Relaxed surfaces of CoFe4 (I4/m)

Miller indices refer to the conventional cell with roughly a = 6.4 Å, c = 2.8 Å. A slab's termination, or an adsorbate's site, needn't be the most stable one. Unless it was free, the lattice is the bulk crystal's, which may come from another functional.

A (310) slab (6 Co and 24 Fe atoms, net moment 76.4 μB), relaxed in r2SCAN:
30
Lattice="2.8315 0 0 1.4157 10.0962 0 0 0 24.2951" pbc="T T F"
Fe 2.831 2.072 7.085
Fe 2.831 6.008 7.113
Fe 1.416 8.062 7.087
Fe 1.416 0.01 7.151
Co 1.416 4.037 7.174
Co 0 0.002 9.118
Fe 1.416 1.988 9.119
Fe 2.831 4.031 9.094
Fe 1.416 6.067 9.141
Fe 2.831 8.101 9.097
Fe 1.416 4.065 11.134
Co 2.831 6.057 11.138
Fe 1.416 8.052 11.14
Fe 2.831 10.086 11.118
Fe 2.831 2.025 11.172
Fe 1.416 6.052 13.123
Fe 2.831 0.025 13.155
Co 1.416 2.019 13.157
Fe 2.831 4.012 13.161
Fe 2.831 8.087 13.177
Fe 2.831 2.009 15.155
Fe 1.416 4.046 15.201
Fe 2.831 6.089 15.176
Co 1.416 8.075 15.177
Fe 2.831 10.072 15.198
Co 2.831 4.04 17.121
Fe 2.831 8.067 17.144
Fe 2.831 0.015 17.208
Fe 1.416 2.069 17.182
Fe 1.416 6.005 17.21

A (110) slab (3 Co and 12 Fe atoms, net moment 39.2 μB), relaxed in r2SCAN:
15
Lattice="2.8315 0 0 1.4157 4.5151 0 0 0 26.7213" pbc="T T F"
Fe 2.831 0.823 7.128
Fe 1.416 2.725 7.902
Co 2.831 4.505 8.84
Fe 2.831 1.789 9.743
Fe 1.416 3.612 10.634
Fe 1.416 0.898 11.576
Fe 2.831 2.739 12.468
Co 0 0 13.361
Fe 1.416 1.776 14.254
Fe 2.831 3.617 15.145
Fe 2.831 0.903 16.087
Fe 1.416 2.727 16.979
Co 1.416 0.01 17.881
Fe 2.831 1.79 18.819
Fe 1.416 3.692 19.594

A (121) slab (6 Co and 24 Fe atoms, net moment 76.9 μB), relaxed in r2SCAN:
30
Lattice="4.7319 0 0 1.2707 6.0672 0 0 0 24.2319" pbc="T T F"
Fe 3.464 0.575 7.11
Fe 0.859 1.861 7.078
Fe 3.064 3.039 7.083
Fe 2.513 5.467 7.098
Co 5.153 4.248 7.172
Fe 2.12 1.21 9.094
Fe 4.297 2.396 9.116
Fe 1.711 3.65 9.075
Fe 3.877 4.851 9.086
Co 1.273 6.063 9.097
Fe 3.457 0.588 11.105
Co 0.848 1.801 11.111
Fe 2.964 3.019 11.125
Fe 5.146 4.208 11.129
Fe 2.551 5.467 11.096
Fe 2.127 1.206 13.103
Fe 4.309 2.395 13.107
Co 1.694 3.613 13.121
Fe 3.817 4.827 13.127
Fe 1.261 6.015 13.136
Fe 3.396 0.563 15.146
Fe 2.976 3.018 15.115
Fe 5.154 4.204 15.138
Co 2.54 5.418 15.135
Fe 0.83 1.764 15.157
Co 2.12 1.166 17.06
Fe 4.21 2.375 17.149
Fe 3.81 4.839 17.122
Fe 1.299 6.014 17.133
Fe 1.683 3.553 17.154

A (100) slab (4 Co and 16 Fe atoms, net moment 51.7 μB), relaxed in r2SCAN with the first 8 atoms held:
20
Lattice="2.8315 0 0 0 6.3854 0 0 0 26.229" pbc="T T F"
Fe 0 3.813 10.851
Fe 1.416 1.891 11.533
Co 0 0 12.153
Fe 1.416 4.495 12.774
Fe 0 2.572 13.455
Fe 1.416 0.62 14.044
Fe 0 5.083 14.726
Co 1.416 3.193 15.346
Fe 0 2.617 7.159
Fe 1.416 0.652 7.67
Fe 0 5.079 8.287
Co 1.416 3.201 8.967
Fe 0 1.291 9.584
Fe 1.416 5.754 10.246
Fe 0 1.313 15.998
Fe 1.416 5.759 16.649
Fe 0 3.787 17.24
Fe 1.416 1.866 18.02
Co 0 6.313 18.483
Fe 1.416 4.448 19.072

A (210) slab (8 Co and 32 Fe atoms, net moment 102.8 μB), relaxed in r2SCAN:
40
Lattice="2.8315 0 0 0 14.2782 0 0 0 25.216" pbc="T T F"
Fe 0 13.129 7.188
Fe 1.416 0.901 7.35
Co 0 2.842 7.697
Fe 1.416 4.799 7.894
Fe 0 6.828 8.149
Fe 1.416 8.829 8.497
Fe 0 10.868 8.696
Co 1.416 12.836 9.064
Fe 0 0.541 9.352
Fe 1.416 2.566 9.593
Fe 0 4.578 9.91
Fe 1.416 6.598 10.15
Co 0 8.57 10.453
Fe 1.416 10.537 10.738
Fe 0 12.548 11.039
Fe 1.416 0.278 11.369
Fe 0 2.313 11.614
Co 1.416 4.287 11.884
Fe 0 6.263 12.163
Fe 1.416 8.28 12.441
Fe 0 10.282 12.775
Fe 1.416 12.299 13.053
Co 0 14.275 13.332
Fe 1.416 1.971 13.602
Fe 0 4.006 13.847
Fe 1.416 6.014 14.177
Fe 0 8.024 14.478
Co 1.416 9.991 14.763
Fe 0 11.963 15.066
Fe 1.416 13.984 15.306
Fe 0 1.717 15.623
Fe 1.416 3.743 15.864
Co 0 5.726 16.152
Fe 1.416 7.693 16.52
Fe 0 9.732 16.719
Fe 1.416 11.734 17.067
Fe 0 13.763 17.322
Co 1.416 1.442 17.519
Fe 0 3.382 17.866
Fe 1.416 5.433 18.028

A (101) slab (4 Co and 16 Fe atoms, net moment 52.2 μB), relaxed in r2SCAN with the first 8 atoms held:
20
Lattice="4.7319 0 0 0.4236 4.7129 0 0 0 23.9787" pbc="T T F"
Fe 3.451 1.391 10.161
Fe 1.271 0.321 10.676
Co 4.308 3.938 11.204
Fe 2.191 2.843 11.732
Fe 4.742 1.773 12.247
Fe 2.604 0.616 12.75
Fe 0.847 4.26 13.265
Co 3.461 3.164 13.793
Fe 1.799 3.363 7.182
Fe 4.332 2.219 7.607
Fe 2.147 1.098 8.064
Co 0.01 0.017 8.595
Fe 3.055 3.623 9.146
Fe 0.857 2.551 9.654
Fe 1.336 2.061 14.329
Fe 3.886 0.99 14.831
Fe 2.194 4.519 15.4
Fe 4.705 3.505 15.897
Co 2.569 2.303 16.299
Fe 0.384 1.273 16.799

A (231) slab (7 Co and 28 Fe atoms, net moment 91.1 μB), relaxed in r2SCAN:
35
Lattice="4.7319 0 0 2.1179 8.1246 0 0 0 24.3009" pbc="T T F"
Fe 3.984 3.733 7.165
Fe 1.698 2.642 7.448
Co 4.328 1.437 7.735
Fe 2.247 0.224 7.922
Fe 2.154 7.194 8.166
Fe 4.745 5.966 8.528
Fe 2.522 4.818 8.803
Co 5.153 3.644 9.18
Fe 3.021 2.456 9.458
Fe 0.867 1.279 9.728
Fe 3.459 0.076 10.059
Fe 3.386 7.049 10.327
Co 5.999 5.874 10.63
Fe 3.872 4.704 10.942
Fe 1.713 3.544 11.252
Fe 4.308 2.332 11.583
Fe 2.125 1.177 11.871
Co 0 0 12.15
Fe 4.725 6.948 12.43
Fe 2.541 5.793 12.718
Fe 5.137 4.581 13.049
Fe 2.977 3.42 13.359
Co 0.851 2.251 13.671
Fe 3.463 1.076 13.974
Fe 3.391 8.049 14.242
Fe 5.983 6.845 14.573
Fe 3.828 5.668 14.843
Co 1.697 4.48 15.121
Fe 4.327 3.307 15.498
Fe 2.105 2.159 15.773
Fe 4.695 0.93 16.135
Fe 4.603 7.9 16.379
Co 2.522 6.688 16.565
Fe 5.151 5.483 16.853
Fe 2.865 4.392 17.136

A (130) slab (12 Co and 48 Fe atoms, net moment 157.5 μB), relaxed in r2SCAN:
60
Lattice="2.8315 0 0 0 20.1924 0 0 0 26.2554" pbc="T T F"
Co 0 0.087 7.148
Fe 0 2.761 7.546
Fe 1.416 13.02 7.539
Fe 0 5.639 7.978
Fe 1.416 15.824 7.951
Fe 1.416 18.635 8.179
Fe 0 8.573 8.281
Fe 0 11.292 8.592
Fe 1.416 1.193 8.68
Co 1.416 4.032 9.07
Co 0 14.18 9.063
Fe 1.416 6.91 9.48
Fe 0 17.017 9.496
Fe 1.416 9.688 9.887
Fe 0 19.757 9.924
Fe 0 2.442 10.312
Fe 1.416 12.533 10.255
Fe 0 5.236 10.698
Fe 1.416 15.345 10.697
Co 0 8.083 11.11
Co 1.416 18.179 11.124
Fe 1.416 0.83 11.546
Fe 0 10.928 11.511
Fe 0 13.71 11.915
Fe 1.416 3.625 11.954
Fe 1.416 6.486 12.296
Fe 0 16.578 12.299
Fe 1.416 9.268 12.693
Fe 0 19.37 12.72
Co 0 2.021 13.144
Co 1.416 12.114 13.112
Fe 1.416 14.957 13.535
Fe 0 4.866 13.562
Fe 0 7.649 13.959
Fe 1.416 17.749 13.956
Fe 1.416 0.424 14.34
Fe 0 10.509 14.302
Fe 1.416 3.207 14.744
Fe 0 13.305 14.709
Co 1.416 6.052 15.145
Co 0 16.148 15.132
Fe 1.416 8.898 15.557
Fe 0 18.982 15.558
Fe 1.416 11.692 15.943
Fe 0 1.602 16.001
Fe 1.416 14.57 16.332
Fe 0 4.447 16.369
Fe 0 7.225 16.775
Fe 1.416 17.31 16.759
Co 0 10.102 17.185
Co 1.416 20.147 17.193
Fe 0 12.942 17.575
Fe 1.416 2.843 17.663
Fe 1.416 5.562 17.974
Fe 0 15.692 18.076
Fe 1.416 8.496 18.277
Fe 0 18.503 18.304
Fe 0 1.114 18.716
Fe 1.416 11.373 18.709
Co 1.416 14.048 19.108

A (312) slab (9 Co and 36 Fe atoms, net moment 117.6 μB), relaxed in r2SCAN:
45
Lattice="4.7319 0 0 -1.6943 10.5235 0 0 0 23.4475" pbc="T T F"
Fe 2.148 0.178 7.144
Fe 0.971 2.378 7.138
Fe 3.131 6.506 7.127
Fe 1.864 8.659 7.138
Co -0.356 4.45 7.214
Fe 3.44 2.066 8.182
Fe 2.205 4.233 8.21
Fe 0.862 6.307 8.17
Fe -0.411 8.432 8.175
Co 3.033 10.51 8.221
Fe 1.286 1.726 9.387
Fe 0.02 3.853 9.392
Co 3.481 5.94 9.404
Fe 2.191 8.019 9.416
Fe 0.914 10.152 9.402
Co 3.886 1.383 10.549
Fe -1.26 9.82 10.54
Fe 2.609 3.458 10.588
Fe 1.352 5.598 10.569
Fe 0.007 7.681 10.559
Fe 1.764 1.04 11.718
Fe 0.427 3.121 11.73
Fe -0.833 5.259 11.714
Co 2.614 7.343 11.724
Fe 1.329 9.427 11.734
Fe 4.314 0.704 12.859
Co 3.036 2.779 12.898
Fe 1.756 4.865 12.908
Fe 0.489 7.005 12.889
Fe -0.856 9.088 12.878
Fe -0.418 4.534 14.045
Fe 3.037 6.666 14.031
Co 1.747 8.746 14.044
Fe 2.171 0.309 14.056
Fe 0.905 2.436 14.06
Co 2.195 4.176 15.227
Fe 3.023 10.453 15.237
Fe 3.482 2.096 15.265
Fe 0.907 6.253 15.272
Fe -0.365 8.378 15.277
Co 0.852 10.235 16.234
Fe 1.219 1.784 16.31
Fe 0.042 3.984 16.303
Fe 3.364 6.026 16.31
Fe 2.097 8.179 16.321

A (501) slab (9 Co and 36 Fe atoms, net moment 117.8 μB), relaxed in r2SCAN:
45
Lattice="6.3854 0 0 3.1927 7.7654 0 0 0 23.4987" pbc="T T F"
Fe 2.468 0.632 7.137
Fe 4.971 3.744 7.088
Fe 6.877 2.137 7.175
Co 3.102 5.243 7.232
Fe 7.608 6.829 7.163
Fe 4.512 1.539 8.217
Fe 2.581 3.102 8.179
Fe 7.02 4.629 8.214
Fe 5.097 6.212 8.174
Co 3.201 7.763 8.233
Fe 1.896 1.039 9.399
Co 6.379 2.59 9.418
Fe 4.492 4.131 9.428
Fe 2.561 5.697 9.404
Fe 7.001 7.233 9.441
Fe 5.763 0.514 10.555
Fe 3.816 2.048 10.61
Fe 1.887 3.617 10.568
Co 6.384 5.162 10.577
Fe 4.493 6.711 10.596
Fe 5.764 3.094 11.74
Fe 8.275 6.2 11.744
Co 6.385 7.743 11.749
Fe 1.304 1.521 11.755
Fe 3.814 4.627 11.759
Fe 5.085 1.011 12.903
Co 3.194 2.559 12.922
Fe 7.691 4.105 12.931
Fe 5.762 5.674 12.888
Fe 3.815 7.207 12.944
Fe 2.577 0.488 14.058
Fe 7.017 2.024 14.095
Fe 5.086 3.59 14.071
Co 3.2 5.131 14.08
Fe 7.682 6.683 14.1
Fe 4.481 1.51 15.324
Fe 2.558 3.092 15.285
Fe 6.997 4.62 15.32
Fe 5.066 6.183 15.282
Co 3.184 7.724 15.265
Fe 1.97 0.892 16.336
Co 6.476 2.479 16.267
Fe 2.701 5.584 16.323
Fe 4.607 3.977 16.41
Fe 7.11 7.09 16.362

A (001) slab (8 Co and 32 Fe atoms, net moment 104.6 μB), relaxed in r2SCAN:
40
Lattice="6.3854 0 0 0 6.3854 0 0 0 24.0502" pbc="T T F"
Fe 2.557 1.314 7.105
Fe 5.072 2.557 7.105
Fe 1.314 3.828 7.105
Fe 3.828 5.072 7.105
Co 0 0 7.16
Co 3.193 3.193 8.443
Fe 4.492 0.613 8.455
Fe 0.613 1.893 8.455
Fe 5.772 4.492 8.455
Fe 1.893 5.772 8.455
Co 0 0 9.927
Fe 2.56 1.295 9.9
Fe 5.09 2.56 9.9
Fe 1.295 3.826 9.9
Fe 3.826 5.09 9.9
Fe 4.493 0.622 11.315
Fe 0.622 1.892 11.315
Co 3.193 3.193 11.296
Fe 5.763 4.493 11.315
Fe 1.892 5.763 11.315
Fe 2.571 1.3 12.735
Fe 5.085 2.571 12.735
Fe 1.3 3.815 12.735
Fe 3.815 5.085 12.735
Co 0 0 12.754
Fe 4.488 0.633 14.15
Fe 0.633 1.897 14.15
Co 3.193 3.193 14.123
Fe 5.752 4.488 14.15
Fe 1.897 5.752 14.15
Co 0 0 15.607
Fe 2.579 1.3 15.595
Fe 5.086 2.579 15.595
Fe 1.3 3.806 15.595
Fe 3.806 5.086 15.595
Fe 4.507 0.636 16.946
Fe 0.636 1.879 16.946
Co 3.193 3.193 16.891
Fe 5.75 4.507 16.946
Fe 1.879 5.75 16.946

A (120) slab (8 Co and 32 Fe atoms, net moment 105 μB), relaxed in r2SCAN:
40
Lattice="2.8315 0 0 0 14.2782 0 0 0 24.1897" pbc="T T F"
Fe 0 0.151 7.113
Fe 0 2.916 7.078
Co 0 5.606 7.166
Fe 0 8.527 7.169
Fe 0 11.454 7.193
Fe 1.416 4.279 8.508
Fe 1.416 7.062 8.463
Co 1.416 9.989 8.48
Fe 1.416 12.922 8.503
Fe 1.416 1.456 8.552
Fe 0 8.564 9.913
Fe 0 11.419 9.924
Co 0 0.025 9.969
Fe 0 2.877 10.003
Fe 0 5.68 10.008
Fe 1.416 12.874 11.342
Fe 1.416 1.407 11.393
Co 1.416 4.277 11.403
Fe 1.416 7.162 11.383
Fe 1.416 9.983 11.368
Fe 0 2.867 12.822
Fe 0 5.689 12.806
Co 0 8.573 12.786
Fe 0 11.443 12.797
Fe 0 14.254 12.848
Fe 1.416 7.17 14.182
Fe 1.416 9.973 14.187
Co 1.416 12.825 14.221
Fe 1.416 1.431 14.265
Fe 1.416 4.287 14.277
Fe 0 11.395 15.638
Co 0 2.862 15.709
Fe 0 5.788 15.726
Fe 0 8.571 15.682
Fe 0 14.206 15.687
Fe 1.416 1.397 16.996
Fe 1.416 4.323 17.021
Co 1.416 7.245 17.024
Fe 1.416 9.934 17.111
Fe 1.416 12.699 17.077
